Relaxed surfaces of CdCr2O4 (Fd-3m)

Miller indices refer to the conventional cell with roughly a = 8.6 Å. A slab's termination, or an adsorbate's site, needn't be the most stable one. Unless it was free, the lattice is the bulk crystal's, which may come from another functional.

A (100) slab (8 Cd, 16 Cr and 32 O atoms, net moment 0.1 μB), relaxed in r2SCAN with the first 28 atoms held:
56
Lattice="6.1006 0 0 0 6.1006 0 0 0 30.6135" pbc="T T F"
Cd 4.575 0 11.477
O 0.232 3.05 12.394
O 2.819 3.05 12.394
Cr 1.525 1.525 12.555
Cr 1.525 4.576 12.555
O 0.232 0 12.696
O 2.819 0 12.696
Cd 4.575 3.05 13.621
O 1.525 1.293 14.546
O 1.525 4.807 14.546
Cr 0 0 14.688
Cr 3.05 0 14.688
O 4.575 1.294 14.849
O 4.575 4.807 14.849
Cd 1.525 3.05 15.765
O 3.282 0 16.681
O 5.869 0 16.681
Cr 4.575 1.526 16.842
Cr 4.575 4.575 16.842
O 3.282 3.05 16.984
O 5.869 3.05 16.984
Cd 1.525 0 17.909
O 4.575 1.757 18.833
O 4.575 4.344 18.833
Cr 0 3.05 18.975
Cr 3.051 3.05 18.975
O 1.525 1.757 19.136
O 1.525 4.344 19.136
Cd 1.525 3.05 7.055
O 3.369 0 8.188
O 5.782 0 8.188
Cr 4.575 1.478 8.412
O 3.265 3.05 8.41
O 5.886 3.05 8.41
Cr 4.575 4.623 8.412
Cd 1.525 0 9.218
O 4.575 1.775 10.292
O 4.575 4.326 10.292
Cr 0.031 3.05 10.396
Cr 3.019 3.05 10.396
O 1.525 1.747 10.553
O 1.525 4.354 10.553
Cd 4.575 0 20.017
O 0.209 3.05 20.97
O 2.841 3.05 20.97
Cr 1.525 1.565 21.143
Cr 1.525 4.536 21.143
O 0.248 0 21.202
O 2.802 0 21.202
Cd 4.575 3.05 22.374
Cr 0.003 0 23.063
Cr 3.048 0 23.063
O 1.525 1.245 23.085
O 1.525 4.855 23.085
O 4.575 1.156 23.255
O 4.575 4.945 23.255

A (311) slab (16 Cd, 32 Cr and 64 O atoms), relaxed in r2SCAN:
112
Lattice="10.5237 0 0 -3.4506 11.6644 0 0 0 24.7794" pbc="T T F"
Cr 4.68 9.406 7.561
O 8.905 2.676 7.729
O 8.049 5.707 7.696
O 6.163 8.476 7.823
O 5.417 10.989 7.84
O 0.98 8.249 7.935
O 2.615 2.438 8
Cd -1.08 7.458 8.043
Cd 0.489 1.952 8.055
O -0.009 11.139 8.05
O 1.729 5.361 8.202
Cr 4.103 1.318 8.531
Cr 2.422 7.091 8.532
Cr 1.482 10.035 8.483
Cd 7.747 1.149 8.649
Cr 3.288 4.161 8.573
Cr 9.021 4.359 8.643
Cd 6.275 6.358 8.66
O 3.293 8.988 8.673
Cr 6.979 10.077 8.668
O 4.888 3.071 8.781
O 5.787 0.202 9.008
O 4.144 6.015 9.031
O 0.769 0.053 9.283
O -1.923 9.167 9.279
O 0.053 3.445 9.59
O -0.71 5.979 9.591
Cr -0.934 10.845 9.753
Cr 0.935 5.094 10.009
O 3.535 0.819 10.275
O 0.88 10.051 10.277
O 8.176 4.118 10.387
O 2.729 4.278 10.382
O 2.003 6.81 10.354
O 6.362 9.885 10.443
Cd 6.08 3.468 10.514
O 8.818 1.164 10.655
O 7.149 6.937 10.695
Cd 4.284 9.267 10.678
Cr 5.233 0.035 10.981
Cr 3.631 5.897 11.029
Cr 10.405 0.033 11.113
Cr 7.88 8.73 11.131
Cr 9.607 2.957 11.206
Cr 8.774 5.862 11.224
Cd 2.443 2.364 11.274
Cd 0.824 8.235 11.445
O -1.923 10.573 11.501
O 6.102 1.656 11.737
O -0.155 4.754 11.718
O 5.225 5.003 11.809
O 3.377 10.825 11.807
O 0.508 1.746 11.884
O 4.461 7.506 11.859
O -1.157 7.646 11.907
Cr 7.812 0.833 12.348
Cr 6.184 6.635 12.416
O 2.948 5.719 12.879
O 1.158 11.5 12.854
O 6.072 11.617 12.91
O 8.735 2.483 12.955
O 3.592 2.729 13.042
O 7.885 5.815 13.032
O 7.139 8.326 12.954
O 1.921 8.573 13.255
Cd -0.83 10.913 13.321
Cr 5.188 1.631 13.533
Cd 1.004 5.111 13.486
Cr 4.377 4.511 13.569
Cr 3.56 7.439 13.642
Cr 2.642 10.413 13.631
Cr -0.197 1.582 13.725
Cr -1.788 7.453 13.776
O 6.812 0.549 14.053
O 5.151 6.318 14.101
Cd 6.244 9.87 14.118
Cd 7.901 4.015 14.26
O 4.164 9.248 14.312
O 1.429 0.674 14.413
O 0.723 3.193 14.389
O 5.812 3.355 14.38
O -0.1 6.656 14.488
O -0.872 9.091 14.491
Cr 2.519 2.383 14.752
Cr 0.947 8.286 15.003
O 4.162 1.498 15.169
O 3.38 4.043 15.169
O 2.677 7.401 15.476
O 1.882 9.995 15.467
O 9.819 1.464 15.728
O 8.185 7.279 15.748
O 9.064 4.415 16.007
Cd 7.681 1.127 16.093
Cr 4.936 3.128 16.104
Cd 6.209 6.363 16.114
Cr 3.491 9.07 16.062
O 7.217 10.162 16.132
Cr 1.022 0.393 16.24
Cr 0.142 3.33 16.195
Cr -0.65 6.156 16.242
Cr -1.5 9.115 16.28
O 1.702 2.133 16.555
Cd 4.517 0.034 16.733
Cd 2.958 5.519 16.726
O -0.004 8.015 16.697
O 0.836 5.043 16.781
O -0.981 10.903 16.83
O 5.072 8.2 16.911
O 4.325 10.657 16.913
O 5.066 4.814 17.024
O 5.913 1.788 17.066
Cr 5.822 9.77 17.243

A (210) slab (12 Cd, 24 Cr and 48 O atoms), relaxed in r2SCAN with the first 30 atoms held:
84
Lattice="8.6275 0 0 4.3138 9.5989 0 0 0 25.6753" pbc="T T F"
O 4.478 2.926 10.778
Cd 7.549 6.218 11.044
O 4.478 9.51 11.309
O 2.321 4.981 11.445
Cr 4.313 4.781 11.527
Cr 6.471 9.58 11.528
O 6.307 4.563 11.602
O 4.15 0.034 11.738
Cd 9.706 3.334 12.007
O 4.15 6.633 12.276
O 6.307 2.104 12.412
Cr 4.313 1.887 12.487
Cr 10.785 6.686 12.486
O 2.321 1.686 12.569
O 8.791 6.756 12.705
Cd 7.549 0.449 12.97
O 4.478 3.741 13.236
O 6.634 8.811 13.372
Cr 6.471 3.811 13.455
O 10.621 8.394 13.529
Cr 8.627 8.611 13.454
O 8.464 3.864 13.665
Cd 5.392 7.164 13.934
O 4.15 0.864 14.203
O 10.621 5.934 14.339
Cr 2.157 0.918 14.413
Cr 8.627 5.717 14.413
O 6.634 5.517 14.496
O 8.791 0.987 14.632
Cd 3.235 4.279 14.897
Cd 11.361 8.747 7.299
O 4.85 2.007 7.43
O 6.689 7.006 7.603
Cr 6.496 1.914 7.849
O 8.552 1.968 7.943
O 10.509 6.794 7.884
Cr 8.639 6.945 7.933
Cd 5.556 5.385 8.255
O 8.32 8.646 8.504
O 6.719 3.653 8.718
O 1.968 4.009 8.704
Cr 6.419 8.569 8.714
Cr 8.753 3.681 8.756
O 4.437 8.683 8.838
Cd 3.314 2.351 8.9
O 8.763 5.665 9.329
Cr 10.791 5.75 9.543
Cr 8.677 0.943 9.591
O 6.665 1.145 9.587
O 2.024 0.736 9.672
O 4.15 5.794 9.781
Cd 9.689 9.102 10.076
O 8.435 2.783 10.411
Cr 4.267 7.663 10.548
O 6.276 7.861 10.487
Cr 6.453 2.865 10.59
O 10.931 7.464 10.668
O 8.783 7.588 15.194
O 6.62 3.059 15.282
Cr 10.76 7.616 15.308
Cr 8.588 2.832 15.416
O 1.987 2.626 15.454
O 4.11 7.729 15.548
Cd 5.358 1.472 15.897
O 8.461 4.727 16.16
O 1.999 0.137 16.29
O 10.933 9.359 16.303
Cr 0.025 0.016 16.381
Cr 6.474 4.785 16.412
O 4.445 4.886 16.575
O 8.783 1.824 17.081
O 10.955 6.71 17.129
Cd 7.673 8.184 17.067
Cr 2.115 1.915 17.241
O 6.264 6.567 17.221
Cr 4.407 6.768 17.174
O 4.009 1.735 17.511
Cd 9.785 4.919 17.768
Cr 10.792 8.377 17.85
Cr 4.429 3.495 17.961
O 6.157 3.845 18.041
O 4.008 8.525 18.065
O 2.458 3.457 18.358
O 9.346 8.505 18.644

A (211) slab (12 Cd, 24 Cr and 48 O atoms, net moment 0.2 μB), relaxed in r2SCAN with the first 34 atoms held:
84
Lattice="6.1006 0 0 0 14.913 0 0 0 24.9077" pbc="T T F"
Cr 3.05 2.432 10.698
O 3.05 5.884 10.708
Cd 3.05 8.027 10.702
Cr 0 9.889 10.697
Cd 3.05 11.756 10.702
O 3.05 13.894 10.689
O 0 6.058 10.956
O 1.757 1.103 11.459
O 4.344 1.103 11.459
Cr 1.525 4.919 11.583
Cr 4.576 4.919 11.583
O 1.294 8.733 11.706
O 4.807 8.733 11.706
O 3.05 3.768 12.196
O 0 3.942 12.443
Cd 0 1.804 12.456
Cr 0 7.392 12.452
O 0 10.845 12.462
Cd 0 12.988 12.456
Cr 3.05 14.85 12.451
O 3.05 11.019 12.71
O 1.293 6.064 13.213
O 4.807 6.064 13.213
Cr 1.526 9.879 13.337
Cr 4.575 9.879 13.337
O 1.757 13.694 13.46
O 4.344 13.694 13.46
O 0 8.729 13.95
O 3.05 0.893 14.216
Cd 3.05 3.036 14.21
Cr 0 4.898 14.205
Cd 3.05 6.764 14.21
O 3.05 8.903 14.197
Cr 3.05 12.353 14.206
O 3.05 10.852 7.241
Cd 3.05 12.959 7.333
O 0 11.101 7.452
Cr 3.05 7.218 7.58
O 1.788 5.903 7.967
O 4.313 5.903 7.967
Cr 1.503 10.083 8.111
Cr 4.597 10.083 8.111
O 1.381 13.634 8.363
O 4.719 13.634 8.363
O 3.05 8.796 8.607
Cd 0 6.735 8.867
O 0 8.927 8.878
Cr 0 12.495 8.914
Cd 0 2.998 9.024
Cr 3.05 4.918 9.047
O 0 0.965 9.18
O 3.05 1.139 9.203
O 1.284 11.044 9.731
O 4.817 11.044 9.731
Cr 1.531 14.902 9.782
Cr 4.57 14.902 9.782
O 1.737 3.788 9.958
O 4.364 3.788 9.958
O 0 13.729 10.459
O 0 1.015 14.501
O 1.763 11.083 14.896
O 4.338 11.083 14.896
Cr 1.569 14.753 15.081
Cr 4.532 14.753 15.081
O 1.273 3.702 15.205
O 4.828 3.702 15.205
O 3.05 13.66 15.707
Cr 3.05 9.824 15.893
O 0 13.615 15.918
Cr 0 2.37 16.002
O 0 5.873 15.98
Cd 0 8.028 16.091
Cd 0 11.207 16.148
O 3.05 5.875 16.16
O 1.347 1.022 16.757
O 4.754 1.022 16.757
Cr 1.548 4.793 16.76
Cr 4.553 4.793 16.76
O 1.592 9.381 16.771
O 4.508 9.381 16.771
O 0 3.707 17.44
Cr 0 14.692 17.398
Cd 3.05 1.95 17.583
O 3.05 3.996 17.699

A (100) slab (16 Cd, 32 Cr and 64 O atoms), relaxed in r2SCAN with the first 58 atoms held:
112
Lattice="6.1006 0 0 0 12.2011 0 0 0 31.53" pbc="T T F"
Cd 0 1.525 11.477
Cd 0 7.626 11.477
O 3.05 3.282 12.394
O 3.05 5.869 12.394
O 3.05 9.382 12.394
O 3.05 11.97 12.394
Cr 1.525 4.575 12.555
Cr 4.576 4.575 12.555
Cr 1.525 10.676 12.555
Cr 4.576 10.676 12.555
O 0 3.282 12.696
O 0 5.869 12.696
O 0 9.383 12.696
O 0 11.969 12.696
Cd 3.05 1.525 13.621
Cd 3.05 7.626 13.621
O 1.293 4.575 14.546
O 4.807 4.575 14.546
O 1.293 10.676 14.546
O 4.807 10.676 14.546
Cr 0 0 14.688
Cr 0 3.051 14.688
Cr 0 6.1 14.688
Cr 0 9.151 14.688
O 1.294 1.525 14.849
O 4.807 1.525 14.849
O 1.294 7.626 14.849
O 4.807 7.626 14.849
Cd 3.05 4.575 15.765
Cd 3.05 10.676 15.765
O 0 0.232 16.681
O 0 2.819 16.681
O 0 6.332 16.681
O 0 8.919 16.681
Cr 1.526 1.525 16.842
Cr 4.575 1.525 16.842
Cr 1.526 7.626 16.842
Cr 4.575 7.626 16.842
O 3.05 0.232 16.984
O 3.05 2.819 16.984
O 3.05 6.332 16.984
O 3.05 8.919 16.984
Cd 0 4.575 17.909
Cd 0 10.676 17.909
O 1.757 1.525 18.833
O 4.344 1.525 18.833
O 1.757 7.626 18.833
O 4.344 7.626 18.833
Cr 3.05 0 18.975
Cr 3.05 3.05 18.975
Cr 3.05 6.101 18.975
Cr 3.05 9.15 18.975
O 1.757 4.575 19.136
O 4.344 4.575 19.136
O 1.757 10.676 19.136
O 4.344 10.676 19.136
Cd 0 1.525 20.052
Cd 0 7.626 20.052
Cd 3.05 10.676 7.613
O 0 0.336 8.14
O 0 8.815 8.14
O 0 2.758 8.212
O 0 6.393 8.212
O 3.05 0.316 8.361
Cr 1.484 1.614 8.415
Cr 4.617 1.614 8.415
O 3.05 2.827 8.442
O 3.05 6.324 8.442
Cr 1.484 7.537 8.415
Cr 4.617 7.537 8.415
O 3.05 8.835 8.361
Cd 0 4.575 9.235
Cd 0 10.676 9.171
O 1.774 1.512 10.304
O 4.326 1.512 10.304
O 1.774 7.639 10.304
O 4.326 7.639 10.304
Cr 3.05 3.09 10.376
Cr 3.05 6.061 10.376
Cr 3.05 9.154 10.423
Cr 3.05 12.198 10.423
O 1.753 10.676 10.529
O 4.348 10.676 10.529
O 1.739 4.575 10.571
O 4.361 4.575 10.571
O 3.05 3.272 21.009
O 3.05 5.879 21.009
O 3.05 9.37 20.955
O 3.05 11.982 20.955
Cr 1.546 4.575 21.108
Cr 4.554 4.575 21.108
O 0 3.308 21.222
O 0 5.843 21.222
O 0 9.391 21.228
Cr 1.548 10.676 21.152
Cr 4.552 10.676 21.152
O 0 11.961 21.228
Cd 3.05 1.409 22.354
Cd 3.05 7.742 22.354
Cr 0 2.922 23.103
Cr 0 6.229 23.103
Cr 0 9.195 23.127
O 1.282 10.676 23.099
O 4.819 10.676 23.099
Cr 0 12.157 23.127
O 1.226 4.575 23.152
O 4.875 4.575 23.152
O 1.212 1.534 23.37
O 4.888 1.534 23.37
O 1.212 7.617 23.37
O 4.888 7.617 23.37
Cd 3.05 4.575 23.932
